Relaxed structures from a DFT study of these cases:
- Ga in place of one Ru atom in the top plane of the Ru(10-10) surface
- Ga in place of one Ru atom 0.7 Å below the Ru(10-10) surface
- Ga in place of one Ru atom 3.0 Å below the Ru(10-10) surface
- Ga in place of one Ru atom 4.6 Å below the Ru(10-10) surface

They can include metastable forms, forms that only their symmetry keeps from distorting, and reference structures, such as a clean host or a free molecule. Many lattices were held, and may come from another functional. Learned potentials proposed many of the starting structures, and made any amorphous part.

A slab (1 Ga and 59 Ru atoms), relaxed in rev-vdW-DF2 with the first 18 atoms held:
60
Lattice="8.127 0 0 0 8.5463 0 0 0 23.7" pbc="T T F"
Ru 1.355 1.068 5.5
Ru 4.064 1.068 5.5
Ru 6.772 1.068 5.5
Ru 1.355 5.341 5.5
Ru 4.064 5.341 5.5
Ru 6.772 5.341 5.5
Ru 0 3.205 6.282
Ru 2.709 3.205 6.282
Ru 5.418 3.205 6.282
Ru 0 7.478 6.282
Ru 2.709 7.478 6.282
Ru 5.418 7.478 6.282
Ru 0 1.068 7.846
Ru 2.709 1.068 7.846
Ru 5.418 1.068 7.846
Ru 0 5.341 7.846
Ru 2.709 5.341 7.846
Ru 5.418 5.341 7.846
Ru 1.355 3.205 8.598
Ru 4.063 3.205 8.595
Ru 6.773 3.205 8.595
Ru 1.355 7.478 8.598
Ru 4.062 7.478 8.593
Ru 6.774 7.478 8.593
Ru 1.354 1.063 10.182
Ru 4.063 1.072 10.179
Ru 6.772 1.072 10.179
Ru 1.354 5.348 10.182
Ru 4.064 5.339 10.179
Ru 6.772 5.339 10.179
Ru 0 3.205 10.954
Ru 2.708 3.205 10.954
Ru 5.418 3.205 10.952
Ru 2.713 7.479 10.961
Ru 5.418 7.479 10.957
Ru 8.122 7.478 10.96
Ru 2.715 1.066 12.543
Ru 5.418 1.075 12.541
Ru 8.121 1.066 12.543
Ru 2.715 5.344 12.543
Ru 5.418 5.335 12.541
Ru 8.121 5.344 12.543
Ru 1.355 3.205 13.294
Ru 4.058 3.205 13.309
Ru 6.779 3.205 13.309
Ru 1.354 7.478 13.32
Ru 4.066 7.478 13.263
Ru 6.77 7.478 13.262
Ru 1.354 1.081 14.865
Ru 4.083 1.067 14.859
Ru 6.753 1.067 14.859
Ru 1.354 5.33 14.865
Ru 4.083 5.344 14.859
Ru 6.753 5.344 14.859
Ru 0.01 3.206 15.542
Ru 2.699 3.206 15.542
Ru 5.419 3.205 15.531
Ru 0.058 7.479 15.56
Ru 2.648 7.479 15.561
Ga 5.417 7.479 15.676

A slab (1 Ga and 59 Ru atoms), relaxed in rev-vdW-DF2 with the first 18 atoms held:
60
Lattice="8.127 0 0 0 8.5463 0 0 0 23.7" pbc="T T F"
Ru 1.355 1.068 5.5
Ru 4.064 1.068 5.5
Ru 6.772 1.068 5.5
Ru 1.355 5.341 5.5
Ru 4.064 5.341 5.5
Ru 6.772 5.341 5.5
Ru 0 3.205 6.282
Ru 2.709 3.205 6.282
Ru 5.418 3.205 6.282
Ru 0 7.478 6.282
Ru 2.709 7.478 6.282
Ru 5.418 7.478 6.282
Ru 0 1.068 7.846
Ru 2.709 1.068 7.846
Ru 5.418 1.068 7.846
Ru 0 5.341 7.846
Ru 2.709 5.341 7.846
Ru 5.418 5.341 7.846
Ru 1.355 3.204 8.594
Ru 4.065 3.203 8.599
Ru 6.771 3.203 8.599
Ru 1.355 7.478 8.594
Ru 4.065 7.48 8.599
Ru 6.771 7.48 8.599
Ru 1.355 1.069 10.179
Ru 4.054 1.068 10.199
Ru 6.783 1.068 10.199
Ru 1.355 5.341 10.18
Ru 4.061 5.342 10.184
Ru 6.775 5.342 10.185
Ru 5.418 3.204 10.949
Ru 5.418 7.48 10.949
Ru 0.005 3.206 10.951
Ru 2.705 3.206 10.951
Ru 0.005 7.477 10.951
Ru 2.705 7.478 10.951
Ru -0.001 1.069 12.529
Ru 2.711 1.069 12.529
Ru 5.418 1.069 12.55
Ru 0.001 5.342 12.541
Ru 2.709 5.342 12.541
Ru 5.418 5.342 12.535
Ru 1.355 3.202 13.332
Ru 4.058 3.216 13.301
Ru 6.778 3.215 13.301
Ru 1.355 7.482 13.331
Ru 4.058 7.469 13.301
Ru 6.778 7.469 13.301
Ru 4.076 1.07 14.863
Ru 6.761 1.07 14.863
Ru 1.355 5.343 14.856
Ru 4.088 5.343 14.868
Ru 6.749 5.343 14.868
Ga 1.355 1.07 15.193
Ru 5.419 3.191 15.55
Ru 2.746 3.253 15.533
Ru 8.091 3.253 15.533
Ru 2.746 7.434 15.532
Ru 8.091 7.434 15.532
Ru 5.418 7.495 15.549

A slab (1 Ga and 59 Ru atoms), relaxed in rev-vdW-DF2 with the first 18 atoms held:
60
Lattice="8.127 0 0 0 8.5463 0 0 0 23.7" pbc="T T F"
Ru 1.355 1.068 5.5
Ru 4.064 1.068 5.5
Ru 6.772 1.068 5.5
Ru 1.355 5.341 5.5
Ru 4.064 5.341 5.5
Ru 6.772 5.341 5.5
Ru 0 3.205 6.282
Ru 2.709 3.205 6.282
Ru 5.418 3.205 6.282
Ru 0 7.478 6.282
Ru 2.709 7.478 6.282
Ru 5.418 7.478 6.282
Ru 0 1.068 7.846
Ru 2.709 1.068 7.846
Ru 5.418 1.068 7.846
Ru 0 5.341 7.846
Ru 2.709 5.341 7.846
Ru 5.418 5.341 7.846
Ru 1.357 3.202 8.592
Ru 4.063 3.207 8.596
Ru 6.77 3.202 8.592
Ru 1.357 7.481 8.592
Ru 4.063 7.475 8.596
Ru 6.77 7.481 8.592
Ru 1.374 1.069 10.171
Ru 4.063 1.069 10.185
Ru 6.753 1.069 10.171
Ru 1.361 5.342 10.175
Ru 4.064 5.342 10.181
Ru 6.766 5.342 10.175
Ru 0 3.235 10.944
Ru 0 7.449 10.943
Ru 2.707 3.213 10.957
Ru 5.419 3.213 10.957
Ru 2.708 7.471 10.957
Ru 5.42 7.471 10.957
Ga 0 1.069 12.498
Ru 2.743 1.069 12.54
Ru 5.384 1.069 12.541
Ru 0.001 5.342 12.537
Ru 2.709 5.342 12.537
Ru 5.419 5.342 12.537
Ru 1.351 3.226 13.314
Ru 4.063 3.208 13.31
Ru 6.776 3.226 13.314
Ru 1.352 7.458 13.313
Ru 4.064 7.476 13.31
Ru 6.776 7.458 13.313
Ru 1.34 1.069 14.891
Ru 4.064 1.069 14.858
Ru 6.789 1.069 14.89
Ru 1.369 5.342 14.859
Ru 4.064 5.342 14.868
Ru 6.758 5.342 14.86
Ru 0 3.24 15.544
Ru 0 7.443 15.544
Ru 2.701 3.195 15.553
Ru 5.425 3.194 15.552
Ru 2.701 7.489 15.553
Ru 5.425 7.49 15.552

A slab (1 Ga and 59 Ru atoms), relaxed in rev-vdW-DF2 with the first 18 atoms held:
60
Lattice="8.127 0 0 0 8.5463 0 0 0 23.7" pbc="T T F"
Ru 1.355 1.068 5.5
Ru 4.064 1.068 5.5
Ru 6.772 1.068 5.5
Ru 1.355 5.341 5.5
Ru 4.064 5.341 5.5
Ru 6.772 5.341 5.5
Ru 0 3.205 6.282
Ru 2.709 3.205 6.282
Ru 5.418 3.205 6.282
Ru 0 7.478 6.282
Ru 2.709 7.478 6.282
Ru 5.418 7.478 6.282
Ru 0 1.068 7.846
Ru 2.709 1.068 7.846
Ru 5.418 1.068 7.846
Ru 0 5.341 7.846
Ru 2.709 5.341 7.846
Ru 5.418 5.341 7.846
Ru 1.354 3.205 8.586
Ru 4.063 3.205 8.597
Ru 6.773 3.205 8.586
Ru 1.353 7.478 8.567
Ru 4.064 7.478 8.6
Ru 6.773 7.478 8.567
Ru 1.358 1.099 10.181
Ru 4.064 1.073 10.184
Ru 6.769 1.1 10.181
Ru 1.358 5.31 10.181
Ru 4.064 5.337 10.184
Ru 6.769 5.31 10.181
Ga 0 7.478 10.939
Ru 0 3.205 10.959
Ru 2.713 3.205 10.962
Ru 5.415 3.205 10.962
Ru 2.747 7.478 10.953
Ru 5.38 7.478 10.953
Ru 0 1.094 12.548
Ru 2.706 1.078 12.543
Ru 5.422 1.079 12.543
Ru 0 5.315 12.548
Ru 2.706 5.332 12.543
Ru 5.422 5.331 12.543
Ru 1.361 3.205 13.324
Ru 4.064 3.205 13.311
Ru 6.767 3.205 13.324
Ru 1.37 7.478 13.319
Ru 4.064 7.478 13.301
Ru 6.757 7.478 13.318
Ru 1.356 1.071 14.868
Ru 4.064 1.077 14.867
Ru 6.772 1.07 14.868
Ru 1.356 5.339 14.868
Ru 4.064 5.333 14.867
Ru 6.772 5.339 14.868
Ru 0 7.478 15.544
Ru 2.698 7.478 15.526
Ru 5.429 7.478 15.525
Ru 0 3.205 15.554
Ru 2.709 3.205 15.56
Ru 5.419 3.205 15.56
